Relaxed structures: amorphous Ti65Hf35 oxide

A learned potential made each cell by melting and quenching, and DFT then relaxed it at 0 K.

A cell of the glass, with its volume free (Hf12O68Ti22), relaxed in r2SCAN+rVV10:
102
Lattice="10.6842 0 0 0 10.6842 0 0 0 10.6842" pbc="T T T"
O 1.209 0.432 0.132
Hf 5.281 2.332 0.17
O 8.154 7.374 0.219
O 2.986 2.485 0.288
Ti 0.411 1.94 0.414
Ti 8.229 5.232 0.394
O 4.592 0.484 0.55
O 7.023 1.258 0.819
Ti 4.721 5.228 0.944
O 10.5 8.43 0.908
O 6.013 8.604 1.011
O 7.621 3.656 1.079
O 6.373 5.911 1.189
Ti 4.569 9.607 1.591
O 9.682 1.155 1.706
O 4.783 3.483 1.805
Ti 9.93 9.822 1.836
O 3.252 5.754 1.875
O 1.056 2.817 1.996
Ti 8.214 2.215 2.119
O 8.73 5.945 2.192
Ti 3.025 2.675 2.314
Hf 7.291 7.502 2.28
O 3.25 8.496 2.421
O 3.163 1.055 2.891
O 8.47 9.1 2.88
O 0.541 9.898 3.057
O 5.252 10.205 3.138
O 9.3 3.461 3.237
Ti 3.603 6.952 3.201
O 5.468 7.019 3.278
O 7.289 1.711 3.546
Ti 0.568 3.437 3.738
O 2.491 3.631 3.865
Ti 8.827 5.174 3.883
O 0.081 5.234 4.116
O 7.703 6.978 4.229
O 4.861 2.415 4.399
O 7.025 4.47 4.417
Ti 4.247 0.385 4.472
O 2.3 7.094 4.495
Hf 1.407 8.993 4.549
Ti 6.566 2.695 4.89
Ti 8.598 8.837 4.889
O 3.233 9.677 4.923
O 4.416 5.308 4.962
Ti 6.081 6.179 5.017
O 0.525 2.364 5.122
O 10.239 7.962 5.057
O 9.082 10.55 5.282
O 2.983 1.499 5.715
Hf 3.472 3.555 5.795
O 9 5.61 5.78
O 4.959 7.595 5.753
O 5.458 0.076 5.983
Hf 0.308 6.128 5.977
O 0.894 10.339 5.981
O 1.998 5.08 6.057
O 7.371 8.737 6.173
O 7.505 1.811 6.295
Hf 3.323 6.582 6.442
Ti 1.378 1.478 6.588
O 5.395 3.066 6.69
O 1.481 7.733 6.703
O 6.593 5.771 6.844
Ti 8.834 0.66 6.877
Hf 5.532 8.968 7.114
O 10.145 1.86 7.414
O 2.202 2.992 7.48
Ti 8.423 5.703 7.543
O 10.503 4.924 7.609
O 4.04 4.955 7.585
Ti 0.885 9.393 7.648
Hf 5.701 1.263 7.682
O 8.179 3.909 7.988
O 3.743 7.835 8.013
O 9.858 9.776 8.046
O 1.841 0.216 8.164
O 9.233 7.126 8.234
O 7.472 0.263 8.274
Hf 5.913 4.354 8.27
O 4.672 10.344 8.407
Ti 9.959 3.522 8.607
O 6.532 8.316 8.727
O 4.133 2.008 8.947
O 6.556 2.455 9.227
Ti 2.705 3.692 9.233
O 0.971 8.291 9.218
O 7.072 5.651 9.415
O 0.926 3.068 9.647
O 2.312 5.41 9.621
Hf 2.793 7.426 9.691
Hf 3.087 0.342 9.796
Hf 9.629 8.421 9.752
Ti 8.015 0.896 9.995
O 9.406 2.036 9.992
O 4.744 4.216 10.017
O 9.602 4.73 10.128
Ti 6.346 7.359 10.149
O 4.589 6.732 10.36
O 3.279 9.157 10.59
O 8.8 10.061 10.615

A cell of the glass, with its volume free (Hf12O68Ti22), relaxed in r2SCAN+rVV10:
102
Lattice="10.4633 0 0 0 10.4633 0 0 0 10.4633" pbc="T T T"
Hf 6.707 2.224 0.118
Ti 10.261 2.851 0.115
O 5.681 4.147 0.174
Hf 3.613 5.076 0.161
O 9.093 8.678 0.31
Hf 9.153 6.737 0.351
O 4.717 9.556 0.378
Ti 1.285 10.11 0.41
O 9.726 4.582 0.575
Ti 3.643 2.123 0.74
O 7.25 0.232 0.89
O 1.348 3.308 1.158
O 0.297 1.172 1.295
Ti 4.751 8.027 1.368
O 5.272 1.739 1.604
O 3.702 3.727 1.702
O 6.578 8.158 1.728
O 7.46 3.167 1.764
Hf 6.687 5.081 1.847
O 2.309 5.808 1.88
O 0.13 6.869 1.862
O 4.874 5.917 2.134
Hf 0.465 4.848 2.244
O 8.335 6.179 2.214
O 1.026 9.433 2.244
O 2.952 1.284 2.406
O 3.386 8.341 2.49
Ti 7.23 9.688 2.459
Ti 1.243 2.024 2.676
Ti 1.766 7.618 2.729
O 9.881 3.161 2.978
O 8.701 0.726 3.085
O 8.721 8.718 3.193
O 5.478 9.956 3.25
Ti 4.755 1.244 3.303
Ti 8.113 2.38 3.423
Hf 3.54 4.926 3.495
O 1.76 3.808 3.684
Ti 9.2 6.955 3.691
O 6.9 4.696 3.815
Hf 10.282 9.976 3.915
O 6.385 1.906 4.056
O 4.354 3.127 4.14
O 10.181 5.329 4.146
O 0.314 7.909 4.188
O 0.692 1.464 4.326
O 2.387 6.641 4.29
O 5.858 7.321 4.377
O 7.269 10.058 4.903
O 1.701 9.574 5.047
O 4.136 0.918 5.148
Hf 0.102 3.591 5.097
Ti 5.766 8.886 5.12
O 8.741 2.622 5.213
O 8.301 6.76 5.278
Hf 6.477 5.696 5.427
O 4.41 5.274 5.48
Ti 5.295 2.552 5.685
Ti 1.582 7.691 5.802
O 4.086 8.869 5.839
O 9.685 9.987 5.885
Ti 3.05 10.297 6.103
O 6.5 3.796 6.282
O 6.645 1.402 6.635
O 1.489 4.331 6.574
O 0.178 6.848 6.621
Ti 7.796 10.229 6.619
O 6.885 8.54 6.704
O 9.457 4.198 6.91
Ti 8.017 2.692 7.049
O 2.812 6.901 6.968
O 3.925 2.923 7.069
O 1.645 1.186 7.248
Hf 3.355 4.97 7.172
Hf 8.728 7.276 7.227
O 7.148 5.995 7.5
O 1.614 9.008 7.479
Ti 0.308 10.344 7.491
O 8.96 1.203 7.621
O 3.952 0.344 7.761
Ti 0.32 4.9 8.029
O 9.049 9.088 8.028
Ti 3.103 1.845 8.393
O 4.313 8.496 8.493
O 4.725 5.29 8.617
O 6.842 10.265 8.731
O 7.268 3.367 8.767
Ti 2.776 7.669 8.83
O 9.615 6.248 8.857
O 0.438 3.343 8.965
Ti 6.509 5.051 8.994
O 2.136 5.668 9.01
Ti 5.071 10.057 9.147
O 0.172 0.096 9.372
O 3.145 3.279 9.65
O 4.911 1.566 9.653
Hf 8.6 10.278 9.754
O 1.739 8.51 10.141
O 2.53 0.84 10.186
O 8.722 1.86 10.209
O 7.254 6.064 10.373
O 3.933 7.053 10.441

A cell of the glass, with its volume free (Hf12O68Ti22), relaxed in r2SCAN+rVV10:
102
Lattice="10.6286 0 0 0 10.6286 0 0 0 10.6286" pbc="T T T"
O 2.725 2.882 0.009
Ti 8.007 4.899 0.293
Ti 5.237 0.514 0.491
Ti 7.88 9.393 0.508
O 4.387 7.698 0.557
Hf 2.427 8.28 0.701
O 1.091 9.873 0.668
Ti 9.057 1.635 0.794
O 6.352 4.151 0.765
Ti 4.684 3.573 0.88
O 1.315 4.593 1.151
O 6.059 9.622 1.237
Ti 1.335 2.749 1.365
O 9.008 10.474 1.352
O 9.206 5.221 1.582
O 4.655 1.686 1.765
O 8.035 8.071 1.804
O 8.011 2.41 2.038
O 10.555 1.638 2.125
O 1.519 7.089 2.239
Ti 5.044 8.389 2.346
Ti 0.187 5.518 2.508
O 3.311 8.972 2.537
O 4.197 4.091 2.57
O 5.276 6.644 2.688
O 2.304 2.13 2.839
O 0.015 9.11 3.064
Ti 9.051 8.237 3.282
O 6.839 4.629 3.504
Ti 3.887 2.464 3.579
O 0.364 4.122 3.572
Hf 10.338 0.397 3.695
Ti 7.411 2.923 3.707
O 10.076 6.681 3.796
O 5.778 2.042 3.911
Ti 5.201 5.319 3.861
Hf 1.858 8.288 3.911
O 5.865 9.041 3.882
O 8.54 10.088 4.002
O 9.002 2.32 4.413
O 1.652 10.336 4.411
O 3.312 7.231 4.815
O 8.209 7.766 4.916
O 3.877 4.127 4.973
Ti 7.134 9.381 5.083
O 3.738 1.439 5.253
O 5.716 6.166 5.417
Hf 10.334 3.426 5.503
O 0.01 1.11 5.645
O 0.725 8.052 5.666
O 6.771 3.262 5.798
O 8.833 4.857 5.824
O 6.391 0.321 5.898
Ti 5.549 1.868 5.863
O 0.666 5.265 5.942
Hf 9.714 6.705 5.971
Hf 2.024 0.666 6.155
O 1.657 2.847 6.172
Hf 2.513 4.674 6.392
Hf 4.446 7.469 6.523
O 6.11 8.647 6.621
Hf 6.926 5.075 6.742
O 3.057 9.347 6.813
O 8.493 9.656 6.814
O 2.604 6.67 7.273
Hf 9.572 0.624 7.394
O 8.079 6.717 7.392
Ti 1.453 8.131 7.387
O 9.779 2.767 7.519
O 5.098 2.397 7.621
O 0.621 10.108 7.589
O 5.241 5.974 7.774
Ti 6.865 9.849 7.839
O 7.643 1.057 7.901
O 10.433 7.345 7.911
O 2.781 0.977 8.14
O 3.167 4.084 8.226
O 7.028 4.218 8.504
O 4.508 8.166 8.621
O 5.368 0.036 8.72
Ti 3.711 9.816 8.719
Ti 3.608 2.445 8.784
O 0.906 4.511 8.781
Ti 8.8 7.151 9.026
Hf 6.772 2.34 9.064
Ti 10.045 3.637 9.119
O 1.973 8.839 9.215
O 7.402 8.824 9.272
O 9.759 0.519 9.446
O 9.293 5.394 9.542
Hf 5.255 6.595 9.711
Ti 0.283 9.735 9.75
Ti 2.206 4.901 10.049
O 5.013 2.253 10.065
O 8.41 3.078 10.179
O 7.207 6.498 10.243
O 9.639 8.426 10.187
O 2.007 6.6 10.258
O 4.143 5.04 10.411
O 7.131 0.841 10.597
O 0.073 2.588 10.551
O 3.696 10.221 10.579

A cell of the glass, with its volume free (Hf11O66Ti22), relaxed in r2SCAN+rVV10:
99
Lattice="10.3664 0 0 0 10.3664 0 0 0 10.3664" pbc="T T T"
Hf 4.586 6.332 0.104
O 5.264 1 0.394
Hf 7.307 1.448 0.472
Ti 1.895 3.179 0.573
Ti 7.798 6.398 0.819
O 1.314 1.344 0.888
O 8.915 4.792 1.033
O 0.786 6.611 1.045
O 3.77 2.913 1.113
O 7.083 9.866 1.167
Hf 5.021 9.413 1.267
Ti 8.93 9.36 1.276
O 5.981 7.431 1.446
O 3.539 7.665 1.435
O 9.001 0.996 1.507
Ti 1.681 8.085 1.569
O 4.589 5.163 1.757
O 8.654 7.677 1.774
O 6.818 2.963 1.92
O 1.124 3.874 2.028
O 3.199 10.182 1.956
O 0.36 9.458 2.056
Ti 5.004 3.287 2.447
Ti 8.345 4.066 2.684
Hf 0.243 1.087 2.758
O 7.261 5.664 2.753
Ti 1.019 5.446 3.011
Hf 5.35 6.45 3.15
O 1.639 7.212 3.289
O 5.241 9.683 3.379
O 9.361 2.667 3.46
O 9.657 5.357 3.508
O 4.785 1.921 3.613
Ti 3.294 0.337 3.686
O 1.943 1.764 3.754
O 4.98 4.47 4.016
O 7.671 0.826 4.277
O 1.829 4.75 4.435
O 8.491 8.326 4.443
O 10.103 0.203 4.519
O 4.066 7.166 4.522
O 2.377 9.417 4.497
O 7.654 4.089 4.621
Ti 5.938 0.333 4.747
Hf 8.397 6.39 4.733
O 6.384 6.671 4.961
Ti 8.326 2.497 5.221
Hf 2.211 7.597 5.244
Hf 1.515 3.005 5.447
Ti 8.715 9.854 5.354
O 0.223 6.886 5.54
O 4.216 0.489 5.6
Ti 5.195 3.577 5.589
O 6.324 2.128 5.858
O 9.944 2.978 5.981
O 6.584 9.627 6.078
Ti 4.961 6.698 6.23
O 3.52 3.161 6.293
O 1.771 1.233 6.383
O 3.192 6 6.494
O 8.506 1.025 6.763
O 5.683 4.874 6.782
O 8.558 6.213 6.753
O 4.176 8.345 6.929
Ti 3.375 1.211 7.027
O 9.241 8.951 7.13
O 7.873 3.407 7.234
Ti 10.142 7.225 7.248
O 1.514 8.283 7.155
O 1.231 3.701 7.453
O 6.314 7.152 7.67
Ti 6.964 1.875 7.84
Hf 5.824 9.018 7.945
O 5.077 1.648 8.01
Ti 9.835 2.993 8.072
Hf 2.655 4.918 8.145
Hf 7.358 5.321 8.167
O 0.751 6.15 8.419
O 3.19 10.245 8.376
Ti 9.117 10.343 8.419
O 0.422 0.847 8.527
Ti 2.76 8.416 8.465
O 9.172 4.552 8.706
O 7.095 0.061 8.756
O 3.285 6.749 8.982
O 8.62 1.797 9.163
O 2.778 2.155 9.221
O 4.325 4.372 9.207
O 6.51 2.914 9.481
O 8.729 6.65 9.603
Ti 1.779 0.535 9.659
Ti 4.637 2.55 9.685
O 4.903 8.576 9.699
O 0.292 3.329 9.869
O 9.337 9.323 9.889
Ti 0.046 5.277 10.023
O 6.438 5.707 9.966
O 1.832 9.008 10.038
O 2.049 4.877 10.148

A cell of the glass, with its volume free (Hf12O68Ti22), relaxed in r2SCAN+rVV10:
102
Lattice="10.631 0 0 0 10.631 0 0 0 10.631" pbc="T T T"
O 3.479 4.392 0.013
O 0.156 1.987 0.121
Hf 10.379 4.057 0.295
O 5.92 10.371 0.581
O 5.217 6.968 1.035
Hf 9.385 7.925 0.997
Ti 1.412 0.944 1.101
O 10.305 5.963 1.073
Ti 3.591 7.532 1.243
O 10.54 10.284 1.209
O 8.363 1.068 1.332
Ti 7.39 2.629 1.52
O 8.877 3.759 1.63
Ti 2.954 3.973 1.724
O 7.793 6.625 1.697
O 2.772 2.111 1.768
O 1.064 4.092 1.856
O 8.284 9.268 2.19
O 2.699 5.863 2.291
Ti 6.729 10.263 2.269
O 0.327 7.807 2.421
Ti 0.765 5.985 2.603
O 6.231 1.564 2.65
O 6.705 3.997 2.67
Ti 8.1 5.226 2.808
O 2.104 10.468 2.804
O 0.469 1.714 2.883
Hf 9.497 0.434 2.978
O 4.275 4.149 2.967
O 3.277 8.134 3.007
O 5.586 9.346 3.205
O 10.031 5.087 3.53
Ti 2.387 1.432 3.697
Ti 5.404 2.857 3.727
O 5.267 6.598 3.826
Hf 1.459 8.781 3.804
Ti 10.61 3.339 3.889
O 4.117 1.655 4.116
O 9.032 2.26 4.095
O 1.963 3.37 4.094
Ti 3.685 5.964 4.092
O 10.31 9.766 4.182
O 7.848 0.024 4.261
O 7.784 5.494 4.548
O 1.577 6.63 4.469
Ti 5.136 8.371 4.711
O 9.302 7.735 5.232
O 1.75 1.208 5.438
O 6.301 2.877 5.369
O 3.943 4.465 5.474
O 6.785 8.257 5.526
Ti 8.705 9.352 5.498
O 3.743 7.216 5.597
O 0.115 3.645 5.67
O 4.416 9.831 5.665
Hf 7.903 1.573 5.752
O 1.627 8.934 5.787
Hf 2.284 3.283 6.13
Hf 7.826 6.586 6.125
O 9.587 0.281 6.344
Ti 1.98 7.243 6.362
Ti 5.306 4.04 6.71
O 3.831 2.046 6.804
O 7.009 0.169 6.851
O 6.289 5.458 6.867
O 1.677 5.16 7.04
Ti 4.129 0.266 7.054
Hf 0.805 0.506 7.124
O 8.637 2.905 7.119
O 9.317 5.96 7.451
O 8.449 8.57 7.53
Hf 10.328 4.173 7.62
O 0.991 2.423 7.68
O 0.647 7.802 7.762
O 2.571 10.25 7.847
O 6.071 2.921 8.107
O 2.981 7.341 8.081
O 4.01 4.302 8.171
Ti 9.644 7.565 8.6
O 5.129 10.466 8.63
Hf 7.122 9.756 8.663
Ti 7.758 2.709 8.814
O 0.15 10.439 8.945
Hf 2.617 5.554 8.994
O 8.181 0.989 9.174
O 6.295 8.023 9.247
O 0.795 4.765 9.341
Hf 1.935 8.713 9.347
O 9.084 3.84 9.357
Ti 5.001 3.551 9.677
O 6.025 5.175 9.829
O 8.567 6.82 9.955
O 0.139 8.112 10.116
O 4.364 1.924 10.18
O 8.562 9.389 10.168
Ti 4.382 0.089 10.316
Ti 9.635 0.3 10.268
O 2.327 0.164 10.443
Ti 6.631 6.71 10.442
O 6.739 2.887 10.515
O 2.367 6.904 10.511
O 3.664 8.935 10.62

A cell of the glass, with its volume free (Hf12O68Ti22), relaxed in r2SCAN+rVV10:
102
Lattice="10.5302 0 0 0 10.5302 0 0 0 10.5302" pbc="T T T"
O 7.248 4.384 0.033
Ti 2.128 2.168 0.203
O 0.736 0.993 0.55
O 4.838 5.146 0.494
O 8.991 2.542 0.711
O 2.098 6.279 0.7
Ti 3.84 6.945 0.706
O 0.891 3.71 0.83
O 3.237 0.803 0.962
O 10.201 9.255 1.015
O 3.297 3.274 1.077
O 9.771 5.564 1.161
O 5.854 9.085 1.211
O 7.184 6.536 1.281
Ti 9.571 0.714 1.37
O 3.429 8.596 1.448
Ti 10.415 7.457 1.538
Hf 1.811 9.874 1.463
Ti 7.526 8.606 1.641
O 6.123 2.586 1.828
Ti 6.262 5.122 1.861
Ti 9.531 3.792 1.973
O 7.992 10.426 2.107
O 4.799 6.648 2.32
Ti 2.072 3.971 2.518
Hf 4.102 1.886 2.552
O 9.027 7.729 2.646
O 1.19 8.066 2.624
O 7.996 4.338 2.73
O 0.391 0.151 2.914
O 5.596 0.42 2.973
Ti 7.075 1.483 2.955
O 9.155 1.934 2.95
O 2.037 2.229 2.965
Hf 4.781 8.927 3.08
O 3.847 4.018 3.221
O 3.048 10.286 3.328
O 0.222 3.719 3.48
O 6.713 8.251 3.456
O 1.928 5.572 3.711
O 6.001 5.177 3.77
Ti 4.114 5.73 3.942
Ti 0.192 1.479 4.107
O 3.581 7.607 4.176
O 6.95 2.432 4.543
O 9.474 5.869 4.458
Hf 1.616 7.715 4.59
Hf 8.327 7.66 4.58
O 4.235 1.827 4.654
Hf 7.718 4.451 4.833
Ti 0.433 4.899 5.061
O 10.179 8.462 5.091
Ti 3.2 0.15 5.18
O 4.823 9.763 5.16
O 9.715 0.749 5.405
O 1.646 1.486 5.41
O 7.369 6.299 5.725
O 7.798 9.359 5.686
O 4.138 5.61 5.767
O 2.128 9.204 5.82
Ti 5.424 2.497 5.92
O 9.431 3.871 5.963
O 1.174 6.353 6.001
O 1.751 3.994 6.14
O 6.344 4.105 6.336
Ti 9.742 9.66 6.412
Ti 6.191 9.521 6.527
O 5.465 7.8 6.685
O 5.856 0.993 6.934
Ti 5.798 6.081 6.854
Ti 2.072 2.36 7.019
O 3.135 0.525 7.108
O 4.002 2.851 7.062
Ti 2.714 5.638 7.242
Ti 9.507 3.398 7.771
O 9.102 8.569 7.756
O 0.456 10.117 7.785
O 0.431 2.413 7.926
O 2.56 7.321 7.874
Hf 2.355 9.295 8.05
O 4.458 5.382 8.139
O 8.115 2.449 8.294
O 6.647 9.362 8.268
O 6.878 5.959 8.535
Hf 4.56 1.301 8.553
O 1.948 4.734 8.621
O 2.699 2.019 9.049
O 9.578 4.856 8.959
O 4.091 9.846 9.006
O 5.582 2.96 9.243
Ti 5.603 4.757 9.437
Hf 9.916 9.298 9.435
Ti 5.68 9.212 9.779
O 4.855 7.531 9.864
O 1.542 9.239 9.918
O 5.972 0.646 10
Hf 8.253 6.206 10.014
O 10.245 7.182 10.005
O 8.821 0.394 10.121
Hf 7.352 2.126 10.074
Hf 0.785 5.331 10.059
O 7.98 8.291 10.349
